Relaxed structures: I41/a BaWO4(101) on Cmc21 Si2N2O(110)

2 cells of BaWO4(101) on 3 of Si2N2O(110), with [1-1-1] along [1-12]; the film is strained by +2.9% and −4.4% in the plane and +0.7% along its normal. The learned potential PET-MAD placed the film on the substrate, for up to three pairs of terminations. DFT then relaxed up to 6 Å on each side of the interface, with the rest of the substrate held and the rest of the film rigid, and the same atoms of each slab alone.

The interface (16 Ba, 48 N, 88 O, 48 Si and 16 W atoms), relaxed in r2SCAN+rVV10:
216
Lattice="4.8488 5.2174 0 -9.6977 5.2174 0 0 0 51.2" pbc="T T F"
N -4.121 2.259 6.548
N 0.728 2.259 6.548
N -4.121 7.476 6.548
Si -2.618 2.621 6.965
Si 2.231 2.621 6.965
Si -2.618 7.838 6.965
O -6.883 4.103 7.075
O -2.034 4.103 7.075
O 2.815 4.103 7.075
N -1.668 1.462 7.707
N -6.517 6.679 7.707
N -1.668 6.679 7.707
Si 0.028 1.683 7.948
Si -4.821 6.901 7.948
Si 0.028 6.901 7.948
Si -7.272 5.224 8.228
Si -2.423 5.224 8.228
Si 2.426 5.224 8.228
N -8.953 5.407 8.516
N -4.104 5.407 8.516
N 0.745 5.407 8.516
O -4.628 2.77 9.183
O 0.22 2.77 9.183
O -4.628 7.987 9.183
Si -4.852 4.314 9.633
Si -0.003 4.314 9.633
Si -4.852 9.531 9.633
N -6.53 4.71 9.692
N -1.681 4.71 9.692
N 3.168 4.71 9.692
N -4.102 4.506 11.172
N 0.747 4.506 11.172
Si -7.277 4.879 11.236
Si -2.429 4.879 11.236
Si 2.42 4.879 11.236
N -4.102 9.723 11.172
O -2.17 1.174 11.766
O -7.019 6.391 11.766
O -2.17 6.391 11.766
N -6.524 3.775 12.327
N -1.675 3.775 12.327
N 3.174 3.775 12.327
Si -4.85 4.005 12.643
Si -0.001 4.005 12.643
Si -4.85 9.223 12.643
Si -2.425 2.328 12.881
Si -7.274 7.545 12.881
Si -2.425 7.545 12.881
N -4.1 2.558 13.197
N 0.749 2.559 13.197
N -4.1 7.776 13.197
O -9.443 5.16 13.757
O -4.594 5.16 13.757
O 0.255 5.16 13.757
Si -0.001 1.455 14.292
Si -4.85 6.672 14.292
Si -0.001 6.672 14.292
N -1.675 1.841 14.357
N -6.524 7.058 14.357
N -1.675 7.058 14.357
N 0.749 1.605 15.834
N -4.1 6.823 15.834
N 0.749 6.823 15.834
Si -2.425 1.991 15.899
Si -7.274 7.208 15.899
Si -2.425 7.208 15.899
O -2.17 3.503 16.434
O 2.679 3.503 16.434
O -2.17 8.721 16.434
N -6.524 6.105 16.995
N -1.675 6.105 16.995
N 3.174 6.105 16.995
Si -0.001 1.118 17.311
Si -4.85 6.335 17.311
Si -0.001 6.335 17.311
Si -7.274 4.658 17.549
Si -2.425 4.658 17.549
Si 2.423 4.658 17.549
N -8.948 4.888 17.865
N -4.1 4.888 17.865
N 0.749 4.888 17.865
O 0.255 2.272 18.425
O -4.594 7.489 18.425
O 0.255 7.489 18.425
Si -4.862 3.778 18.952
Si 0 3.794 18.959
N -6.54 4.115 19.01
N -1.676 4.178 19.026
N 3.182 4.192 19.037
Si -4.846 8.995 18.963
N -4.124 3.931 20.493
N 0.767 4.034 20.495
Si -2.465 4.404 20.547
N -4.107 9.083 20.519
Si -7.278 4.279 20.561
Si 2.463 4.318 20.595
O -7.09 5.844 20.926
O -2.307 5.942 21.007
O 2.857 5.812 21.232
N -1.69 3.323 21.663
N -6.526 8.377 21.663
N -1.695 8.455 21.728
Si 0.015 3.504 21.949
Si -4.861 3.43 21.972
Si -4.852 8.536 21.973
Si -7.244 6.873 22.191
Si -2.443 1.862 22.257
Si -2.398 6.943 22.322
N 0.74 1.972 22.351
N 0.744 7.197 22.508
N -4.091 7.199 22.689
Si -0.348 0.87 22.953
O -4.419 4.527 23.107
O -4.644 9.809 23.067
O 0.349 4.538 23.152
Si -4.965 6.002 23.614
Si 0 6.101 23.631
N -6.594 6.245 23.584
N -1.642 1.498 23.702
N -1.632 6.339 23.659
Ba -2.071 4.084 25.072
O -4.345 5.877 25.186
O 0.616 6.104 25.157
Ba -8.279 5.055 25.561
O 3.427 4.948 25.998
O 0.803 3.768 26.381
O -6.364 3.567 26.459
W 1.942 5.693 26.492
O -6.6 6.847 26.492
O -2.5 2.179 26.825
W -4.928 6.553 26.84
O -4.308 8.197 27.091
O -2.535 6.164 27.395
O 0.378 1.221 27.642
W -1.803 7.78 27.881
W 0.849 2.893 27.993
O 1.781 5.178 28.231
O -5.014 5.583 28.33
O -0.197 7.481 28.577
O 2.332 2.659 28.964
O -0.432 3.579 29.028
O -2.675 8.769 29.09
Ba -3.023 4.052 29.218
Ba -5.392 9.532 29.221
Ba -6.736 5.713 30.514
Ba 0.537 5.713 30.514
O 0.301 1.091 30.702
O -2.123 6.308 30.702
O -2.321 2.121 31.057
O -4.745 7.339 31.057
O -4.467 4.358 31.503
O 2.807 4.358 31.503
W -0.726 2.007 31.833
W -3.15 7.224 31.833
O -0.15 3.679 32.106
O -2.575 8.897 32.106
O -7.549 7.077 32.817
O -0.275 7.077 32.817
W -4.556 3.535 33.088
W 2.717 3.535 33.088
O -0.814 1.183 33.418
O -3.238 6.4 33.418
O -2.961 3.422 33.865
O -5.386 8.64 33.865
O -5.583 4.448 34.221
O 1.69 4.448 34.221
Ba -8.241 5.045 34.407
Ba -0.967 5.045 34.407
Ba -2.296 1.363 35.672
Ba -4.721 6.581 35.672
O -7.381 7.176 35.86
O -0.108 7.176 35.86
O -0.305 2.989 36.215
O -2.73 8.206 36.215
O -2.451 5.226 36.661
O 4.822 5.226 36.661
W 1.29 2.874 36.991
W -1.135 8.092 36.991
O -5.408 4.547 37.264
O 1.865 4.547 37.264
O -3.109 2.727 37.975
O -5.533 7.944 37.975
W -2.541 4.402 38.246
W -4.965 9.62 38.246
O 1.202 2.05 38.576
O -1.222 7.268 38.576
O -0.946 4.29 39.024
O -3.37 9.507 39.024
O -3.568 5.315 39.379
O 3.705 5.315 39.379
Ba -6.225 5.913 39.565
Ba 1.048 5.913 39.565
Ba -0.25 2.253 40.828
Ba -2.674 7.47 40.828
O -2.903 2.809 41.046
O -5.327 8.026 41.046
O -5.578 3.909 41.403
O 1.695 3.909 41.403
O -7.726 6.181 41.901
O -0.452 6.181 41.901
W -3.96 3.753 42.138
W 3.314 3.753 42.138
O -3.401 5.437 42.398
O 3.873 5.437 42.398
O -0.963 3.603 43.188
O -3.387 8.82 43.188
W -7.759 5.313 43.476
W -0.486 5.313 43.476
O -3.948 2.983 43.725
O -6.372 8.2 43.725
O -6.162 5.26 44.238
O 1.111 5.26 44.238
Ba -1.737 1.553 44.529
Ba -4.161 6.77 44.529
O -8.902 6.024 44.628
O -1.629 6.024 44.628

The strained slab of I41/a BaWO4(101) alone (16 Ba, 64 O and 16 W atoms), relaxed in r2SCAN+rVV10:
96
Lattice="4.8488 5.2174 0 -9.6977 5.2174 0 0 0 33.6" pbc="T T F"
O -4.021 5.538 7.21
O 3.252 5.538 7.211
Ba -8.766 4.773 7.345
Ba -1.493 4.772 7.345
O -6.761 6.278 7.615
O 0.511 6.277 7.614
O 0.72 3.329 8.115
O -1.704 8.548 8.116
W -5.164 6.232 8.376
W 2.109 6.232 8.376
O -2.275 2.724 8.677
O -4.698 7.942 8.677
O 0.155 0.885 9.46
O -2.269 6.103 9.46
W 0.726 2.569 9.708
W -1.699 7.787 9.708
O -5.202 5.352 9.939
O 2.071 5.351 9.939
O -7.347 7.628 10.432
O -0.074 7.628 10.432
O -0.332 3.517 10.798
O -2.757 8.735 10.798
Ba -2.983 4.066 11.027
Ba -5.407 9.284 11.027
Ba -6.705 5.628 12.276
Ba 0.569 5.628 12.276
O 0.333 1.005 12.464
O -2.092 6.223 12.464
O -2.289 2.036 12.819
O -4.713 7.253 12.819
O -4.435 4.273 13.265
O 2.838 4.273 13.265
W -0.694 1.921 13.595
W -3.118 7.138 13.595
O -0.118 3.593 13.868
O -2.543 8.811 13.868
O -7.517 6.991 14.579
O -0.244 6.991 14.579
W -4.525 3.449 14.85
W 2.749 3.449 14.85
O -0.782 1.097 15.18
O -3.206 6.315 15.18
O -2.93 3.337 15.628
O -5.354 8.554 15.628
O -5.551 4.362 15.983
O 1.722 4.362 15.983
Ba -8.209 4.96 16.169
Ba -0.935 4.96 16.169
Ba -2.265 1.278 17.434
Ba -4.689 6.495 17.434
O -7.35 7.09 17.623
O -0.076 7.09 17.623
O -0.274 2.903 17.978
O -2.698 8.12 17.978
O -2.42 5.14 18.424
O -4.844 10.358 18.424
W 1.322 2.789 18.754
W -1.103 8.006 18.754
O -5.376 4.461 19.026
O 1.897 4.461 19.026
O -3.077 2.641 19.738
O -5.502 7.859 19.738
W -2.509 4.317 20.009
W -4.933 9.534 20.009
O 1.234 1.965 20.338
O -1.191 7.182 20.338
O -0.914 4.204 20.786
O -3.338 9.421 20.786
O -3.536 5.229 21.142
O 3.737 5.229 21.142
Ba -6.193 5.827 21.327
Ba 1.08 5.827 21.327
Ba -0.218 2.167 22.591
Ba -2.643 7.385 22.591
O -2.871 2.723 22.808
O -5.295 7.941 22.808
O -5.546 3.823 23.165
O 1.727 3.823 23.165
O -7.694 6.095 23.664
O -0.421 6.095 23.664
W -3.928 3.667 23.901
W 3.345 3.667 23.901
O -3.369 5.352 24.161
O 3.904 5.352 24.161
O -0.931 3.517 24.95
O -3.355 8.735 24.95
W -7.727 5.228 25.238
W -0.454 5.228 25.238
O -3.916 2.897 25.487
O -6.34 8.115 25.487
O -6.13 5.174 26.001
O 1.143 5.174 26.001
Ba -1.705 1.467 26.291
Ba -4.129 6.684 26.291
O -8.871 5.938 26.39
O -1.597 5.938 26.39
